Relaxed structures: Zr6CO2

The outermost plane of O on both faces of a (10-10) film of Zr6CO2 was replaced by N, S or Se. The film has 27 atoms in its cell. They relaxed, at the in-plane lattice that an earlier step gave it.

A (10-10) film of Zr6CO2, about 15 Å thick (on the ordered crystal's own axes), relaxed in PBEsol:
27
Lattice="5.626 0 0 0 5.1853 0 0 0 25.9929" pbc="T T F"
Zr 1.739 1.363 6.633
O 0 2.593 6.633
Zr 3.887 3.822 6.633
C 2.813 0 8.028
Zr 4.66 1.296 8.133
Zr 0.966 3.89 8.133
Zr 1.884 1.303 9.725
Zr 3.742 3.882 9.725
O 0 2.593 9.765
Zr 4.694 1.296 11.391
O 2.813 2.593 11.368
Zr 0.932 3.89 11.391
C 0 0 12.996
Zr 1.857 1.302 12.996
Zr 3.769 3.883 12.996
Zr 4.694 1.296 14.602
O 2.813 2.593 14.625
Zr 0.932 3.89 14.602
O 0 2.593 16.228
Zr 1.884 1.303 16.267
Zr 3.742 3.882 16.267
Zr 4.66 1.296 17.86
Zr 0.966 3.89 17.86
C 2.813 0 17.965
Zr 1.739 1.363 19.36
O 0 2.593 19.36
Zr 3.887 3.822 19.36

A (10-10) film of Zr6CO2, about 15 Å thick (on the ordered crystal's own axes), relaxed in r2SCAN:
27
Lattice="5.626 0 0 0 5.1853 0 0 0 25.9929" pbc="T T F"
Zr 1.702 1.324 6.509
O 0 2.593 6.538
Zr 3.924 3.861 6.509
C 2.813 0 7.911
Zr 4.649 1.312 8.062
Zr 0.977 3.873 8.062
Zr 1.877 1.282 9.665
O 0 2.593 9.723
Zr 3.749 3.904 9.665
O 2.813 2.593 11.326
Zr 4.682 1.283 11.363
Zr 0.944 3.903 11.363
C 0 0 12.996
Zr 1.843 1.314 12.996
Zr 3.783 3.871 12.996
Zr 4.682 1.283 14.63
Zr 0.944 3.903 14.63
O 2.813 2.593 14.667
Zr 1.877 1.282 16.328
O 0 2.593 16.27
Zr 3.749 3.904 16.328
Zr 4.649 1.312 17.931
Zr 0.977 3.873 17.931
C 2.813 0 18.082
Zr 1.702 1.324 19.484
O 0 2.593 19.455
Zr 3.924 3.861 19.484

A (10-10) film of Zr6CO2, about 15 Å thick (on the ordered crystal's own axes), with N for the outermost O, relaxed in PBEsol:
27
Lattice="5.626 0 0 0 5.1853 0 0 0 25.7296" pbc="T T F"
Zr 1.694 1.369 6.446
Zr 3.932 3.816 6.446
N 0 2.593 6.502
C 2.813 0 7.853
Zr 4.655 1.31 8.006
Zr 0.971 3.875 8.006
Zr 1.879 1.292 9.583
O 0 2.593 9.63
Zr 3.747 3.893 9.583
O 2.813 2.593 11.224
Zr 4.685 1.291 11.261
Zr 0.941 3.894 11.261
C 0 0 12.865
Zr 1.85 1.31 12.865
Zr 3.776 3.875 12.865
Zr 4.685 1.291 14.469
O 2.813 2.593 14.505
Zr 0.941 3.894 14.469
Zr 1.879 1.292 16.147
O 0 2.593 16.1
Zr 3.747 3.893 16.147
Zr 4.655 1.31 17.724
Zr 0.971 3.875 17.724
C 2.813 0 17.876
N 0 2.593 19.228
Zr 1.694 1.369 19.284
Zr 3.932 3.816 19.284

A (10-10) film of Zr6CO2, about 15 Å thick (on the ordered crystal's own axes), with N for the outermost O, relaxed in r2SCAN:
27
Lattice="5.626 0 0 0 5.1853 0 0 0 25.7296" pbc="T T F"
Zr 1.668 1.351 6.32
Zr 3.958 3.834 6.32
N 0 2.593 6.426
C 2.813 0 7.732
Zr 4.645 1.31 7.938
Zr 0.981 3.875 7.938
Zr 1.878 1.275 9.528
Zr 3.748 3.91 9.528
O 0 2.593 9.584
Zr 4.676 1.278 11.233
O 2.813 2.593 11.183
Zr 0.95 3.907 11.233
C 0 0 12.865
Zr 1.838 1.322 12.865
Zr 3.788 3.863 12.865
Zr 4.676 1.278 14.497
O 2.813 2.593 14.547
Zr 0.95 3.907 14.497
O 0 2.593 16.145
Zr 1.878 1.275 16.202
Zr 3.748 3.91 16.202
Zr 4.645 1.31 17.791
Zr 0.981 3.875 17.791
C 2.813 0 17.998
N 0 2.593 19.304
Zr 1.668 1.351 19.409
Zr 3.958 3.834 19.409

A (10-10) film of Zr6CO2, about 15 Å thick (on the ordered crystal's own axes), with S for the outermost O, relaxed in PBEsol:
27
Lattice="5.626 0 0 0 5.1853 0 0 0 25.7296" pbc="T T F"
S 0 2.593 5.795
Zr 1.948 1.285 6.496
Zr 3.678 3.901 6.496
C 2.813 0 8.031
Zr 4.71 1.292 7.989
Zr 0.916 3.894 7.989
Zr 1.884 1.323 9.61
O 0 2.593 9.609
Zr 3.742 3.862 9.61
Zr 4.698 1.295 11.256
O 2.813 2.593 11.255
Zr 0.928 3.891 11.256
C 0 0 12.865
Zr 1.856 1.293 12.865
Zr 3.77 3.892 12.865
Zr 4.698 1.295 14.474
O 2.813 2.593 14.475
Zr 0.928 3.891 14.474
Zr 1.884 1.323 16.12
O 0 2.593 16.121
Zr 3.742 3.862 16.12
C 2.813 0 17.698
Zr 4.71 1.292 17.74
Zr 0.916 3.894 17.74
Zr 1.948 1.285 19.234
Zr 3.678 3.901 19.234
S 0 2.593 19.934

A (10-10) film of Zr6CO2, about 15 Å thick (on the ordered crystal's own axes), with S for the outermost O, relaxed in r2SCAN:
27
Lattice="5.626 0 0 0 5.1853 0 0 0 25.7296" pbc="T T F"
S 0 2.593 5.585
Zr 1.892 1.251 6.377
Zr 3.734 3.935 6.377
C 2.813 0 7.911
Zr 4.687 1.332 7.909
Zr 0.939 3.853 7.909
Zr 1.876 1.292 9.547
Zr 3.75 3.893 9.547
O 0 2.593 9.572
Zr 4.684 1.281 11.226
O 2.813 2.593 11.204
Zr 0.942 3.904 11.226
C 0 0 12.865
Zr 1.842 1.307 12.865
Zr 3.784 3.878 12.865
Zr 4.684 1.281 14.503
O 2.813 2.593 14.526
Zr 0.942 3.904 14.503
Zr 1.876 1.292 16.183
O 0 2.593 16.158
Zr 3.75 3.893 16.183
C 2.813 0 17.819
Zr 4.687 1.332 17.821
Zr 0.939 3.853 17.821
Zr 1.892 1.251 19.353
Zr 3.734 3.935 19.353
S 0 2.593 20.145

A (10-10) film of Zr6CO2, about 15 Å thick (on the ordered crystal's own axes), with Se for the outermost O, relaxed in PBEsol:
27
Lattice="5.626 0 0 0 5.1853 0 0 0 25.7296" pbc="T T F"
Se 0 2.593 5.524
Zr 1.976 1.273 6.503
Zr 3.65 3.912 6.503
Zr 4.719 1.29 7.987
Zr 0.907 3.895 7.987
C 2.813 0 8.054
Zr 1.883 1.327 9.61
O 0 2.593 9.608
Zr 3.743 3.858 9.61
Zr 4.698 1.294 11.255
O 2.813 2.593 11.258
Zr 0.927 3.892 11.255
C 0 0 12.865
Zr 1.858 1.291 12.865
Zr 3.768 3.894 12.865
Zr 4.698 1.294 14.475
O 2.813 2.593 14.471
Zr 0.927 3.892 14.475
Zr 1.883 1.327 16.119
O 0 2.593 16.122
Zr 3.743 3.858 16.119
C 2.813 0 17.676
Zr 4.719 1.29 17.743
Zr 0.907 3.895 17.743
Zr 1.976 1.273 19.227
Zr 3.65 3.912 19.227
Se 0 2.593 20.206

A (10-10) film of Zr6CO2, about 15 Å thick (on the ordered crystal's own axes), with Se for the outermost O, relaxed in r2SCAN:
27
Lattice="5.626 0 0 0 5.1853 0 0 0 25.7296" pbc="T T F"
Se 0 2.593 5.213
Zr 1.852 1.22 6.376
Zr 3.774 3.966 6.376
C 2.813 0 7.897
Zr 4.678 1.348 7.917
Zr 0.948 3.837 7.917
Zr 1.869 1.282 9.542
Zr 3.757 3.903 9.542
O 0 2.593 9.582
Zr 4.68 1.28 11.226
O 2.813 2.593 11.201
Zr 0.946 3.905 11.226
C 0 0 12.865
Zr 1.84 1.309 12.865
Zr 3.786 3.876 12.865
Zr 4.68 1.28 14.504
O 2.813 2.593 14.528
Zr 0.946 3.905 14.504
O 0 2.593 16.147
Zr 1.869 1.282 16.188
Zr 3.757 3.903 16.188
C 2.813 0 17.832
Zr 4.678 1.348 17.813
Zr 0.948 3.837 17.813
Zr 1.852 1.22 19.353
Zr 3.774 3.966 19.353
Se 0 2.593 20.516
